Relaxed structures from a DFT study of Mg on Ga's site at the Ga core of the 30° Shockley partial in GaAs (F-43m)

They can include metastable forms and reference structures, such as a clean host or a free molecule. Learned potentials proposed many of the starting structures, and made any amorphous part.

The defect in the dipole's cell (As288Ga287Mg, charge +1), relaxed in r2SCAN:
576
Lattice="21.4436 -19.6645 0.9696 20.3312 19.6645 -0.8532 0 0 16.0337" pbc="T T T"
As 12.496 9.406 -0.365
Ga 28.722 10.223 -0.288
As 17.197 6.13 -0.185
Ga 26.45 6.947 -0.19
As 19.489 9.395 -0.167
As 26.424 9.394 -0.205
Ga 14.834 10.205 -0.233
Ga 21.803 10.209 -0.157
As 14.862 12.659 -0.211
Ga 24.113 13.479 -0.152
As 21.912 2.85 -0.065
Ga 17.263 3.681 -0.116
Ga 24.21 3.673 -0.082
As 24.15 6.123 -0.146
Ga 19.515 6.942 -0.149
As 21.805 12.663 -0.127
Ga 17.189 13.485 -0.136
As 24.138 15.933 -0.081
As 17.281 15.943 -0.041
Ga 19.599 16.776 -0.019
As 12.972 -0.456 0.142
Ga 15.218 0.414 0.055
Ga 22.034 0.4 0.052
Ga 12.988 -2.915 0.286
Ga 26.835 -2.875 0.262
As 29.295 -6.945 0.403
As 31.662 -3.6 0.402
Ga 10.729 -6.301 0.468
Ga 31.629 -6.084 0.49
As 10.758 -3.894 0.474
As 8.393 -7.008 0.593
Ga 6.1 -2.9 0.716
Ga 34.05 -2.831 0.85
As 6.137 -0.427 0.853
Ga 3.899 0.443 0.957
As 41.207 -0.421 1.085
Ga 38.914 0.417 1.136
As 34.158 -0.364 1.246
As 4.22 2.884 1.198
Ga 6.582 3.686 1.264
As 6.638 6.142 1.367
Ga 34.488 3.78 1.515
As 34.527 6.213 1.542
Ga 8.983 6.926 1.556
Ga 11.332 10.247 1.615
As 11.428 2.808 1.682
As 32.193 3.007 1.694
As 13.691 6.128 1.72
Ga 29.892 7.027 1.7
As 29.887 9.457 1.705
As 9.581 -0.62 1.762
Ga 13.744 3.673 1.798
As 27.615 6.146 1.806
Ga 16.021 6.937 1.806
As 16.007 9.389 1.781
As 22.961 9.39 1.843
Ga 18.329 10.209 1.837
Ga 25.268 10.207 1.809
As 25.263 12.656 1.834
As 18.436 2.854 1.913
As 25.373 2.857 1.929
Ga 20.745 3.672 1.928
Ga 27.66 3.693 1.883
As 20.68 6.123 1.864
Ga 22.99 6.939 1.859
As 18.345 12.664 1.868
Ga 20.663 13.485 1.889
As 30.043 -0.413 2.006
Ga 25.497 0.406 2.048
As 20.725 15.941 1.974
Ga 23.035 16.774 1.956
As 16.284 -0.414 2.115
As 23.208 -0.423 2.067
Ga 11.766 0.396 2.075
Ga 18.584 0.408 2.073
As 18.732 -16.785 2.202
Ga 21.046 -15.955 2.169
As 21.109 -13.5 2.248
As 21.036 -3.686 2.196
Ga 16.41 -2.865 2.217
Ga 23.345 -2.874 2.203
Ga 16.504 -12.655 2.312
Ga 23.43 -12.684 2.259
As 16.503 -10.209 2.334
As 23.45 -10.228 2.288
Ga 18.814 -9.399 2.29
Ga 25.776 -9.419 2.332
As 25.766 -6.961 2.308
As 18.788 -6.949 2.274
Ga 21.1 -6.138 2.259
As 14.117 -3.699 2.306
As 28.05 -3.687 2.292
Ga 30.374 -2.84 2.32
Ga 14.157 -6.15 2.352
Ga 28.093 -6.146 2.378
Ga 9.556 -3.007 2.405
Ga 32.177 0.655 2.37
As 30.451 -10.262 2.483
Ga 11.874 -9.426 2.471
As 11.861 -6.987 2.496
As 32.797 -6.94 2.533
Ga 7.233 -6.2 2.613
Ga 35.142 -6.159 2.744
As 7.252 -3.756 2.666
Ga 7.488 0.414 2.744
As 35.201 -3.698 2.846
Ga 37.556 -2.895 2.927
As 2.832 -0.425 2.966
Ga 0.549 0.422 3.018
As 37.786 -0.435 3.129
Ga 35.508 0.375 3.206
As 7.795 2.826 3.257
As 35.621 2.864 3.451
Ga 10.17 3.584 3.607
As 10.164 6.068 3.593
Ga 33.376 7.01 3.564
As 12.497 9.399 3.646
Ga 31.078 3.858 3.705
As 31.05 6.271 3.689
Ga 12.494 6.925 3.698
Ga 28.729 10.239 3.728
As 14.929 2.853 3.846
As 17.194 6.117 3.825
Ga 26.455 6.958 3.814
As 19.492 9.391 3.843
As 26.429 9.406 3.804
Ga 14.831 10.207 3.769
As 14.854 12.667 3.789
As 21.916 2.854 3.945
As 28.842 2.865 3.861
Ga 17.256 3.666 3.897
Ga 24.213 3.677 3.925
As 24.155 6.128 3.864
Ga 19.513 6.937 3.861
Ga 21.807 10.21 3.852
As 21.82 12.666 3.882
Ga 17.184 13.48 3.873
Ga 24.131 13.489 3.857
As 24.188 15.947 3.928
Ga 28.915 0.386 4.026
As 17.246 15.938 3.961
Ga 19.572 16.77 3.987
As 19.769 -0.417 4.074
As 26.634 -0.425 4.081
Ga 15.061 0.411 4.089
Ga 22.061 0.405 4.063
As 22.188 -16.782 4.165
Ga 17.585 -15.953 4.222
Ga 24.516 -15.952 4.179
As 17.574 -3.687 4.219
As 24.529 -3.694 4.224
Ga 19.874 -2.868 4.189
As 12.735 -0.434 4.198
As 17.644 -13.497 4.295
As 24.586 -13.498 4.266
Ga 19.956 -12.678 4.26
Ga 26.919 -12.687 4.33
As 19.967 -10.223 4.29
Ga 22.285 -9.41 4.289
As 15.327 -6.956 4.34
As 22.266 -6.956 4.271
Ga 17.631 -6.137 4.28
Ga 24.586 -6.148 4.296
Ga 12.941 -2.88 4.299
Ga 26.847 -2.873 4.26
As 13.049 -10.225 4.44
As 26.952 -10.226 4.35
Ga 15.351 -9.402 4.35
As 29.3 -6.939 4.408
As 31.66 -3.589 4.398
Ga 29.287 -9.414 4.459
Ga 10.669 -6.132 4.487
Ga 31.632 -6.078 4.498
As 10.636 -3.655 4.499
As 8.382 -6.982 4.607
Ga 6.174 -2.903 4.721
Ga 34.046 -2.861 4.832
As 6.409 -0.439 4.816
Ga 4.081 0.416 4.936
Ga 32.261 0.654 4.87
As 41.165 -0.428 5.113
As 34.386 -0.435 5.234
Ga 38.888 0.417 5.172
As 4.248 2.872 5.199
Ga 6.597 3.675 5.258
As 6.647 6.135 5.364
Ga 34.52 3.771 5.469
As 34.54 6.207 5.538
As 32.24 2.982 5.643
Ga 8.987 6.925 5.557
Ga 11.331 10.245 5.623
As 11.386 2.784 5.713
As 13.678 6.109 5.734
Ga 29.896 7.019 5.712
As 29.889 9.451 5.719
Ga 13.724 3.648 5.816
Ga 27.666 3.692 5.839
As 27.616 6.145 5.81
Ga 16.012 6.925 5.81
As 16.003 9.379 5.781
Ga 18.326 10.204 5.843
Ga 25.265 10.203 5.819
As 18.439 2.855 5.922
As 25.378 2.857 5.934
Ga 20.747 3.673 5.935
As 20.681 6.123 5.874
Ga 22.989 6.939 5.866
As 22.959 9.389 5.854
As 18.346 12.661 5.873
As 25.256 12.65 5.851
Ga 20.664 13.485 5.893
Ga 23.038 16.781 5.947
As 30.26 -0.354 5.991
As 20.726 15.942 5.967
As 16.305 -0.419 6.065
As 23.208 -0.421 6.093
Ga 18.597 0.409 6.051
Ga 25.5 0.406 6.072
As 18.725 -16.784 6.207
Ga 21.041 -15.952 6.179
As 21.036 -3.685 6.205
Ga 16.411 -2.869 6.212
Ga 23.345 -2.874 6.204
As 21.106 -13.497 6.256
Ga 16.512 -12.654 6.313
Ga 23.426 -12.676 6.268
As 16.506 -10.208 6.345
As 23.452 -10.221 6.296
Ga 18.816 -9.398 6.3
Ga 25.779 -9.41 6.342
As 25.776 -6.951 6.314
As 18.788 -6.948 6.287
Ga 14.161 -6.154 6.345
Ga 21.1 -6.138 6.269
As 14.119 -3.704 6.285
As 28.075 -3.666 6.29
Ga 30.403 -2.802 6.323
Ga 11.627 0.385 6.272
Ga 11.873 -9.428 6.44
As 11.863 -6.992 6.436
Ga 28.105 -6.131 6.384
As 30.451 -10.265 6.489
As 32.793 -6.943 6.541
Ga 7.226 -6.21 6.638
Ga 9.524 -3.005 6.626
As 7.227 -3.771 6.717
Ga 35.14 -6.175 6.757
As 35.191 -3.715 6.826
Ga 37.542 -2.898 6.945
As 2.86 -0.416 6.914
Ga 7.347 0.433 6.945
Ga 0.567 0.421 6.993
As 37.756 -0.433 7.174
Ga 35.494 0.447 7.235
As 9.515 -0.613 7.256
As 7.757 2.851 7.286
As 35.625 2.902 7.449
Ga 10.148 3.601 7.63
As 10.154 6.078 7.604
Ga 33.378 7.02 7.553
Ga 31.075 3.767 7.65
As 31.075 6.206 7.682
Ga 12.488 6.928 7.707
As 12.494 9.399 7.654
Ga 28.721 10.224 7.737
As 17.195 6.131 7.836
Ga 26.451 6.946 7.818
As 26.424 9.393 7.813
Ga 14.835 10.193 7.771
As 14.864 12.643 7.787
As 14.949 2.852 7.854
As 28.822 2.891 7.857
Ga 17.261 3.682 7.903
Ga 24.213 3.674 7.927
As 24.15 6.124 7.873
Ga 19.513 6.943 7.869
As 19.487 9.395 7.854
Ga 21.801 10.209 7.861
As 21.804 12.663 7.893
Ga 17.186 13.482 7.877
Ga 24.112 13.479 7.867
As 24.138 15.933 7.94
Ga 29.019 0.449 7.958
As 21.913 2.851 7.954
As 17.266 15.941 7.96
Ga 19.59 16.773 7.988
As 19.734 -0.415 8.09
As 26.725 -0.416 8.066
Ga 15.215 0.415 8.073
Ga 22.037 0.401 8.077
As 22.191 -16.784 8.167
Ga 24.522 -15.957 8.179
Ga 17.604 -15.948 8.234
As 17.563 -3.681 8.229
As 24.528 -3.687 8.222
Ga 19.868 -2.865 8.198
Ga 26.843 -2.873 8.245
As 12.969 -0.455 8.16
As 17.647 -13.493 8.302
As 24.587 -13.502 8.266
Ga 19.959 -12.676 8.27
Ga 26.922 -12.7 8.332
As 19.971 -10.221 8.298
Ga 22.288 -9.408 8.297
As 22.271 -6.953 8.278
Ga 17.622 -6.133 8.289
Ga 24.591 -6.144 8.3
Ga 12.988 -2.915 8.305
As 13.029 -10.202 8.442
As 26.95 -10.236 8.356
Ga 15.342 -9.399 8.356
As 15.314 -6.951 8.35
As 29.292 -6.947 8.416
As 31.635 -3.606 8.408
Ga 29.283 -9.423 8.468
Ga 10.728 -6.3 8.488
Ga 31.625 -6.096 8.513
As 10.758 -3.893 8.494
As 8.393 -7.007 8.616
Ga 6.1 -2.899 8.737
Ga 34.024 -2.932 8.833
As 6.136 -0.426 8.875
Ga 3.897 0.441 8.981
As 41.203 -0.425 9.12
As 34.296 -0.447 9.195
Ga 38.909 0.411 9.191
As 4.218 2.882 9.218
Ga 6.58 3.683 9.282
As 6.635 6.139 9.384
Ga 34.544 3.791 9.476
As 34.533 6.22 9.536
Ga 32.222 0.64 9.603
Ga 8.981 6.923 9.572
Ga 11.326 10.248 9.631
As 11.428 2.809 9.699
As 32.23 3.029 9.682
As 13.689 6.129 9.739
Ga 29.908 6.996 9.701
As 29.894 9.434 9.72
As 9.58 -0.619 9.782
Ga 13.743 3.675 9.816
As 27.62 6.147 9.817
Ga 16.017 6.945 9.824
As 15.999 9.4 9.801
Ga 25.266 10.206 9.825
As 18.434 2.856 9.931
As 25.378 2.854 9.938
Ga 20.744 3.674 9.943
Ga 27.657 3.699 9.858
As 20.678 6.124 9.882
Ga 22.987 6.941 9.875
As 22.959 9.391 9.862
Ga 18.322 10.214 9.854
As 18.337 12.67 9.888
As 25.262 12.655 9.852
Ga 20.655 13.487 9.907
As 20.71 15.942 9.989
Ga 23.024 16.773 9.973
As 16.281 -0.414 10.132
As 23.239 -0.42 10.082
As 30.131 -0.426 10.061
Ga 11.765 0.397 10.093
Ga 18.579 0.409 10.091
Ga 25.541 0.404 10.054
As 18.732 -16.787 10.22
Ga 21.048 -15.956 10.188
As 21.045 -3.683 10.209
Ga 16.41 -2.866 10.234
Ga 23.357 -2.872 10.213
As 21.107 -13.501 10.265
Ga 16.515 -12.653 10.319
Ga 23.428 -12.686 10.276
As 16.506 -10.208 10.347
As 23.448 -10.229 10.304
Ga 18.817 -9.398 10.305
Ga 25.773 -9.421 10.348
As 25.762 -6.962 10.321
As 18.792 -6.947 10.289
Ga 21.104 -6.136 10.274
As 14.118 -3.701 10.323
As 28.015 -3.687 10.281
Ga 30.341 -2.905 10.346
Ga 14.157 -6.153 10.368
Ga 28.088 -6.152 10.392
Ga 9.556 -3.007 10.424
As 30.447 -10.268 10.501
Ga 11.876 -9.432 10.482
As 11.862 -6.993 10.512
As 32.793 -6.945 10.553
Ga 7.232 -6.198 10.633
Ga 35.15 -6.166 10.735
As 7.251 -3.755 10.686
As 35.196 -3.74 10.805
Ga 7.49 0.415 10.762
Ga 37.51 -2.919 10.922
As 2.826 -0.426 10.99
Ga 0.541 0.418 11.049
As 37.699 -0.437 11.158
Ga 35.444 0.494 11.261
As 7.796 2.827 11.275
As 35.624 2.94 11.464
Ga 10.17 3.586 11.625
As 10.164 6.07 11.611
Ga 33.39 6.997 11.573
Ga 31.035 3.802 11.709
As 31.07 6.226 11.696
Ga 12.493 6.932 11.716
As 12.495 9.405 11.664
Ga 28.733 10.23 11.738
As 17.191 6.124 11.844
Ga 26.455 6.956 11.826
As 26.43 9.404 11.818
Ga 14.825 10.229 11.791
As 14.838 12.689 11.815
As 14.928 2.854 11.863
As 28.801 2.892 11.879
Ga 17.254 3.671 11.914
Ga 24.214 3.677 11.935
As 24.156 6.128 11.877
Ga 19.51 6.941 11.878
As 19.488 9.395 11.86
Ga 21.803 10.212 11.869
As 21.814 12.668 11.899
Ga 17.169 13.496 11.89
Ga 24.127 13.488 11.873
As 24.182 15.946 11.944
Ga 28.963 0.455 12.05
As 21.917 2.853 11.957
As 17.218 15.955 11.977
Ga 19.547 16.77 12.001
As 19.771 -0.418 12.085
As 26.69 -0.426 12.093
Ga 15.059 0.411 12.105
Ga 22.064 0.403 12.068
As 22.182 -16.786 12.186
Ga 24.511 -15.957 12.198
Ga 17.611 -15.934 12.242
As 17.578 -3.688 12.235
As 24.533 -3.689 12.241
Ga 19.88 -2.869 12.204
As 12.734 -0.434 12.215
As 17.646 -13.482 12.313
As 24.579 -13.504 12.283
Ga 19.961 -12.67 12.278
Ga 26.91 -12.698 12.348
As 19.969 -10.217 12.307
Ga 22.287 -9.406 12.305
As 22.268 -6.952 12.288
Ga 17.632 -6.139 12.295
Ga 24.59 -6.146 12.313
Ga 12.941 -2.882 12.316
Ga 26.855 -2.882 12.277
As 26.937 -10.241 12.367
Ga 15.351 -9.407 12.365
As 15.328 -6.96 12.356
As 29.268 -6.973 12.425
As 31.528 -3.647 12.377
As 13.048 -10.236 12.452
Ga 29.269 -9.436 12.477
Ga 10.67 -6.136 12.503
Ga 31.582 -6.101 12.507
As 10.638 -3.659 12.516
As 8.384 -6.99 12.621
Ga 6.169 -2.902 12.737
As 6.412 -0.438 12.832
Mg 33.944 -2.881 12.86
Ga 4.085 0.415 12.952
As 41.126 -0.425 13.131
Ga 38.834 0.414 13.2
As 4.248 2.871 13.216
As 34.288 -0.348 13.261
Ga 6.597 3.675 13.276
As 6.647 6.136 13.381
Ga 34.539 3.793 13.519
As 34.535 6.224 13.567
Ga 8.989 6.927 13.575
Ga 11.331 10.264 13.638
Ga 32.221 0.712 13.699
As 11.387 2.785 13.73
As 32.207 3.09 13.722
Ga 29.902 7.001 13.725
As 29.892 9.438 13.725
Ga 13.725 3.651 13.833
As 13.678 6.113 13.75
As 27.613 6.151 13.827
Ga 16.01 6.936 13.83
As 15.997 9.393 13.803
Ga 25.265 10.201 13.834
As 18.441 2.855 13.935
As 25.366 2.854 13.948
Ga 20.748 3.672 13.949
Ga 27.644 3.706 13.89
As 20.681 6.123 13.888
Ga 22.989 6.938 13.882
As 22.959 9.388 13.869
Ga 18.321 10.211 13.86
As 25.256 12.649 13.865
As 18.339 12.668 13.886
Ga 20.658 13.488 13.909
As 20.714 15.945 13.981
Ga 23.029 16.78 13.962
As 16.306 -0.42 14.079
As 23.206 -0.424 14.094
As 30.141 -0.41 14.09
Ga 18.597 0.408 14.062
Ga 25.496 0.403 14.073
As 18.713 -16.786 14.233
Ga 21.033 -15.954 14.199
As 21.04 -3.686 14.223
Ga 16.412 -2.871 14.227
Ga 23.349 -2.875 14.226
As 21.101 -13.499 14.275
Ga 23.422 -12.679 14.286
Ga 16.515 -12.648 14.337
As 23.447 -10.224 14.314
Ga 18.817 -9.397 14.318
As 25.766 -6.957 14.335
As 18.789 -6.947 14.304
Ga 21.101 -6.138 14.287
As 14.12 -3.707 14.301
As 28.037 -3.678 14.332
Ga 11.628 0.386 14.289
As 16.505 -10.204 14.364
Ga 25.773 -9.417 14.361
Ga 14.162 -6.157 14.361
Ga 28.095 -6.146 14.406
Ga 30.377 -2.892 14.352
As 30.453 -10.262 14.506
Ga 11.876 -9.437 14.456
As 11.865 -6.998 14.451
As 32.796 -6.924 14.551
Ga 9.524 -3.006 14.641
Ga 7.226 -6.211 14.65
As 7.226 -3.772 14.73
Ga 35.146 -6.122 14.803
As 35.225 -3.682 14.925
As 2.858 -0.416 14.923
Ga 37.532 -2.9 14.996
Ga 0.565 0.42 14.995
Ga 7.35 0.435 14.96
As 37.67 -0.419 15.197
As 9.517 -0.613 15.27
Ga 35.394 0.505 15.319
As 7.759 2.853 15.303
As 35.612 2.943 15.513
Ga 10.149 3.603 15.647
As 10.156 6.08 15.622
Ga 33.372 7.021 15.596
As 31.058 6.234 15.721
Ga 12.489 6.933 15.724
Ga 31.034 3.805 15.774
As 14.95 2.851 15.869
As 28.793 2.892 15.891
Ga 28.922 0.447 16.044
As 19.732 -0.416 16.101
As 26.654 -0.423 16.088
As 22.191 -16.784 16.182
Ga 24.522 -15.956 16.194
As 17.562 -3.682 16.245
Ga 19.867 -2.866 16.214
Ga 17.597 -15.936 16.26
As 17.645 -13.484 16.326
As 24.587 -13.502 16.282
Ga 19.958 -12.672 16.29
Ga 26.923 -12.699 16.349
As 19.97 -10.219 16.317
Ga 22.286 -9.408 16.317
As 22.267 -6.955 16.298
Ga 17.621 -6.134 16.307
Ga 24.587 -6.147 16.323
As 24.522 -3.692 16.254
As 26.951 -10.235 16.374
Ga 15.34 -9.399 16.378
As 15.313 -6.95 16.368
As 13.028 -10.201 16.466
Ga 29.285 -9.419 16.483
